Relaxed surfaces of BaWS4 (I41/acd)

Miller indices refer to the conventional cell with roughly a = 11.8 Å, c = 20.7 Å. A slab's termination, or an adsorbate's site, needn't be the most stable one. Unless it was free, the lattice is the bulk crystal's, which may come from another functional.

A (101) slab (8 Ba, 32 S and 8 W atoms), relaxed in r2SCAN+rVV10:
48
Lattice="11.7691 0 0 -5.8846 12.1083 0 0 0 24.2502" pbc="T T F"
S -4.184 11.782 7.781
S 1.382 11.901 8.197
S 6.094 3.488 8.319
S -1.929 5.084 8.335
S 1.735 5.375 8.261
S 3.252 8.82 8.372
Ba 3.072 2.393 8.512
S -1.911 9.114 8.576
Ba 8.829 2.165 9.426
W -0.035 4.677 9.353
W -3.091 10.757 9.369
W 2.481 10.512 9.48
S 0.173 2.511 9.659
S 5.816 6.755 9.773
W 5.883 4.622 10.194
S 4.142 0.129 10.298
S 4.151 11.596 10.437
Ba -2.888 7.189 10.86
Ba 2.767 7.01 10.978
S -4.424 9.986 10.953
S 1.202 9.77 11.117
S 4.018 4.025 11.16
S -0.124 5.622 11.328
S 7.609 4.2 11.501
S 10.045 2.188 12.749
S 6.008 0.766 12.922
S 1.867 2.363 13.09
S -1.202 8.727 13.133
S 4.424 8.511 13.298
Ba -2.767 11.487 13.273
Ba 2.888 11.308 13.39
S 7.618 6.901 13.813
S 1.743 6.259 13.952
W 0.001 1.766 14.056
S 5.953 11.742 14.477
S 5.712 3.878 14.591
Ba 8.824 4.223 14.824
W -2.481 7.985 14.77
W 5.92 1.711 14.897
W 3.091 7.74 14.881
Ba 2.813 3.996 15.738
S 1.911 9.383 15.674
S 7.814 1.305 15.915
S -0.209 2.901 15.931
S -3.252 9.677 15.878
S 4.15 1.014 15.989
S -1.382 6.596 16.053
S 4.184 6.715 16.47

A (112) slab (16 Ba, 64 S and 16 W atoms), relaxed in r2SCAN+rVV10 with the first 40 atoms held:
96
Lattice="13.4625 0 0 0 16.644 0 0 0 29.4149" pbc="T T F"
S 13.269 4.819 12.48
S 6.537 11.825 12.48
W 1.753 3.892 12.881
W 8.484 12.752 12.881
S 8.436 1.742 12.997
S 1.705 14.902 12.997
Ba 11.684 2.081 13.093
Ba 4.953 6.242 13.093
Ba 11.684 10.403 13.093
Ba 4.953 14.564 13.093
S 1.469 1.742 13.189
S 8.2 14.902 13.189
W 8.152 3.892 13.304
W 1.421 12.752 13.304
S 10.099 4.819 13.706
S 3.368 11.825 13.706
S 7.215 8.173 14.442
S 0.484 8.471 14.442
S 2.578 4.78 14.71
S 9.309 11.864 14.71
S 4.731 0.658 14.777
S 11.462 15.986 14.777
S 6.797 4.31 14.973
S 0.065 12.334 14.973
S 3.941 7.703 15.782
S 10.672 8.941 15.782
S 12.543 2.419 16.226
W 12.643 8.053 16.152
W 5.912 8.591 16.152
S 5.812 14.225 16.226
Ba 2.38 2.081 16.364
Ba 9.112 6.242 16.364
Ba 2.38 10.403 16.364
Ba 9.112 14.564 16.364
S 12.412 5.903 16.501
S 5.68 10.741 16.501
W 12.311 0.269 16.575
W 5.58 16.375 16.575
S 7.551 0.619 16.946
S 0.82 16.025 16.946
S 5.515 0.57 8.011
S 12.246 16.074 8.011
S 3.013 7.696 8.235
S 9.744 8.948 8.235
S 2.256 0.825 9.466
S 8.988 15.819 9.466
S 11.137 5.948 9.613
S 4.405 10.696 9.613
W 10.986 0.013 9.691
W 4.255 16.632 9.691
Ba 7.622 1.924 9.915
S 10.816 2.211 9.901
S 4.084 14.433 9.901
Ba 0.891 14.72 9.915
Ba 0.81 6.392 10.002
W 10.738 8.059 9.962
W 4.007 8.585 9.962
Ba 7.542 10.252 10.002
S 5.941 7.581 10.312
S 12.672 9.063 10.312
S 3.091 4.33 11.197
S 9.823 12.314 11.197
S 5.181 0.783 11.523
S 7.316 4.728 11.457
S 0.585 11.916 11.457
S 11.912 15.861 11.523
S 2.744 8.268 11.746
S 9.475 8.376 11.746
S 4.588 4.127 17.714
S 11.32 12.517 17.714
S 9.133 3.511 17.985
S 6.75 7.701 17.976
S 0.019 8.943 17.976
S 2.402 13.133 17.985
S 4.291 0.18 18.291
S 11.022 16.464 18.291
S 1.357 3.379 19.08
S 8.088 13.265 19.08
Ba 6.55 2.348 19.373
Ba 13.281 14.296 19.373
W 3.284 4.383 19.479
Ba 13.246 6.094 19.515
S 10.072 6.63 19.468
S 3.341 10.014 19.468
Ba 6.515 10.55 19.515
W 10.016 12.261 19.479
W 9.748 4.486 19.874
S 2.883 6.49 19.861
S 9.615 10.154 19.861
W 3.016 12.158 19.874
S 11.623 3.62 20.558
S 4.892 13.024 20.558
S 4.257 3.457 21.189
S 10.988 13.187 21.189
S 8.174 4.168 21.345
S 1.443 12.476 21.345

A (213) slab (24 Ba, 96 S and 24 W atoms), relaxed in r2SCAN+rVV10:
144
Lattice="13.4625 0 0 5.1444 25.8088 0 0 0 30.0603" pbc="T T F"
S 1.75 4.408 8.049
S 5.557 3.923 8.13
S 8.083 16.705 8.096
S 14.762 17.9 8.337
S 11.74 3.756 8.616
S 16.287 14.721 9.042
W 13.613 4.376 9.525
Ba 3.376 2.265 9.654
Ba 5.902 15.134 9.66
W 15.813 16.699 9.819
W 9.147 17.209 9.931
S 8.533 3.177 9.978
W 6.624 4.287 9.987
S 11.077 16.147 9.999
S 9.551 19.348 10.028
S 17.544 24.941 9.953
S 8.096 12.776 10.146
S 10.721 25.69 10.056
S 7.071 6.407 10.237
Ba 10.16 5.832 10.361
S 12.138 12.75 10.368
S 4.251 17.686 10.371
Ba 12.643 18.829 10.439
S 13.326 6.353 10.463
S 0.702 2.944 11.122
S 14.166 24.408 11.077
S 13.666 9.718 11.543
S 6.447 9.789 11.468
S 9.226 22.655 11.464
S 14.573 16.575 11.638
Ba 5.998 23.07 11.574
W 16.158 25.07 11.637
S 5.39 3.53 11.655
W 6.847 11.928 11.738
S 7.934 16.536 11.652
W 9.512 24.825 11.666
S 7.538 25.793 11.662
S 4.929 13.001 11.76
Ba 3.241 10.325 11.857
W 13.143 11.784 12.027
S 14.898 20.525 12.091
Ba 7.663 1.195 12.303
S 3.178 7.147 12.298
S 5.731 20.024 12.328
S 10.892 1.311 12.447
Ba 10.102 14.182 12.357
S 15.017 12.87 12.494
S 9.919 8.153 12.569
S 10.99 4.81 13.245
S 16.936 23.754 13.233
Ba 14.292 5.197 13.338
S 11.626 19.697 13.285
Ba 16.772 18.178 13.404
S 10.466 25.238 13.585
S 7.822 12.236 13.67
S 11.843 11.895 13.799
W 13.587 20.499 13.856
W 10.752 6.814 14.103
S 3.151 2.991 14.239
S 12.345 15.722 14.21
W 4.033 7.389 14.308
S 5.604 16.021 14.266
W 6.54 20.35 14.345
S 5.983 6.405 14.377
Ba 7.604 9.164 14.542
S 8.478 19.352 14.493
Ba 10.079 22.184 14.649
S 6.832 22.504 14.649
S 7.333 3.315 14.685
S 12.713 7.571 14.713
S 4.304 9.531 14.717
S 13.299 22.482 14.725
S 8.482 0.011 15.335
S 4.014 12.962 15.344
S 9.068 14.921 15.347
Ba 11.702 0.309 15.411
S 14.448 19.178 15.375
S 6.63 25.798 15.411
Ba 14.177 13.328 15.519
S 13.303 3.141 15.567
W 1.779 2.142 15.715
S 15.798 16.088 15.683
S 2.714 6.472 15.795
W 4.285 15.104 15.752
S 5.167 19.502 15.821
S 9.436 6.771 15.851
W 11.029 15.679 15.957
W 8.194 1.994 16.204
S 9.938 10.597 16.261
S 13.958 10.256 16.39
S 16.459 23.063 16.475
Ba 5.008 4.315 16.656
Ba 7.489 17.295 16.722
S 10.154 2.796 16.776
S 10.79 17.683 16.815
S 9.989 24.547 16.827
S 11.862 14.34 17.491
S 6.764 9.623 17.566
S 10.889 21.182 17.613
S 2.587 2.469 17.733
Ba 11.679 8.311 17.704
S 5.14 15.346 17.762
Ba 14.118 21.298 17.758
S 6.882 1.968 17.969
W 8.638 10.709 18.033
Ba 5.077 12.168 18.203
S 3.389 9.492 18.3
W 14.934 10.565 18.322
S 7.208 5.918 18.422
S 13.846 5.957 18.408
S 16.39 18.963 18.405
S 5.924 22.509 18.398
W 10.767 23.231 18.423
W 17.413 23.477 18.395
S 8.114 12.775 18.517
Ba 7.464 25.232 18.486
S 15.334 12.704 18.592
S 17.699 25.647 18.596
S 7.616 19.549 18.938
S 12.759 23.894 18.984
Ba 9.138 3.664 19.621
S 8.455 16.14 19.597
S 4.067 4.807 19.689
S 9.643 9.743 19.692
Ba 11.621 16.66 19.7
S 14.71 16.086 19.823
S 13.684 9.717 19.914
S 12.23 3.145 20.032
S 16.204 22.612 20.005
W 12.633 5.284 20.129
S 10.704 6.346 20.062
W 15.156 18.205 20.073
S 13.248 19.316 20.082
S 9.381 23.361 20.107
W 5.967 5.794 20.241
Ba 2.416 7.359 20.401
Ba 4.942 20.228 20.407
W 8.168 18.117 20.535
S 5.493 7.772 21.018
S 10.041 18.737 21.444
S 7.019 4.593 21.724
S 16.224 18.57 21.931
S 13.698 5.788 21.964
S 6.568 18.085 22.011

A (100) slab (16 Ba, 64 S and 16 W atoms), relaxed in r2SCAN+rVV10:
96
Lattice="11.7691 0 0 0 21.1644 0 0 0 30.7797" pbc="T T F"
S 9.928 5.219 8.118
S 1.841 5.364 8.118
S 5.96 3.477 8.734
S 5.809 7.105 8.734
W 0 5.291 9.318
Ba 2.969 2.652 9.712
Ba 8.8 7.931 9.712
Ba 8.85 2.719 10.049
W 5.885 5.291 9.978
Ba 2.919 7.863 10.049
S 1.495 0.059 10.446
S 10.275 10.523 10.446
S 0.089 3.535 10.62
S 11.68 7.047 10.62
S 7.193 0.246 10.71
S 4.576 10.336 10.71
S 4.123 5.212 11.263
S 7.646 5.37 11.263
W 9.136 10.671 12.32
W 2.633 21.076 12.32
S 3.999 1.652 12.382
S 7.77 8.93 12.382
S 7.948 12.481 12.365
S 2.354 12.607 12.393
S 9.415 19.139 12.393
S 3.821 19.265 12.365
W 3.361 10.699 12.505
W 8.408 21.047 12.505
S 9.922 1.501 12.637
S 1.847 9.081 12.637
S 1.825 5.305 13.724
S 9.944 5.278 13.724
S 4.068 15.812 13.877
S 7.701 15.934 13.877
S 10.417 10.59 14.103
S 1.352 21.157 14.103
S 4.564 10.634 14.338
S 7.205 21.112 14.338
S 5.951 3.511 14.4
S 5.818 7.072 14.4
S 0.019 14.09 14.565
S 11.75 17.657 14.565
W 0 5.291 14.944
W 5.885 15.873 15.095
Ba 2.974 2.606 15.291
Ba 8.795 7.976 15.291
Ba 8.825 13.173 15.329
Ba 2.945 18.574 15.329
Ba 8.825 2.59 15.45
Ba 2.945 7.992 15.45
Ba 2.974 13.188 15.489
Ba 8.795 18.558 15.489
W 5.885 5.291 15.685
W 0 15.873 15.836
S 0.019 3.507 16.215
S 11.75 7.075 16.215
S 4.564 0.052 16.442
S 7.205 10.53 16.442
S 5.951 14.093 16.38
S 5.818 17.654 16.38
S 10.417 0.008 16.676
S 1.352 10.575 16.676
S 4.068 5.23 16.903
S 7.701 5.352 16.903
S 1.825 15.887 17.056
S 9.944 15.86 17.056
S 9.922 12.083 18.143
S 1.847 19.664 18.143
W 3.361 0.117 18.275
W 8.408 10.465 18.275
S 7.948 1.899 18.415
S 2.354 2.025 18.386
S 9.415 8.557 18.386
S 3.821 8.683 18.415
S 3.999 12.235 18.397
S 7.77 19.512 18.397
W 9.136 0.088 18.459
W 2.633 10.494 18.459
S 4.123 15.794 19.517
S 7.646 15.952 19.517
S 7.193 10.828 20.069
S 4.576 20.919 20.069
S 0.089 14.118 20.159
S 11.68 17.629 20.159
S 1.495 10.641 20.333
S 10.275 21.105 20.333
Ba 8.85 13.301 20.73
Ba 2.919 18.446 20.73
W 5.885 15.873 20.802
Ba 2.969 13.234 21.068
Ba 8.8 18.513 21.068
W 0 15.873 21.461
S 5.96 14.06 22.045
S 5.809 17.687 22.045
S 9.928 15.801 22.662
S 1.841 15.946 22.662
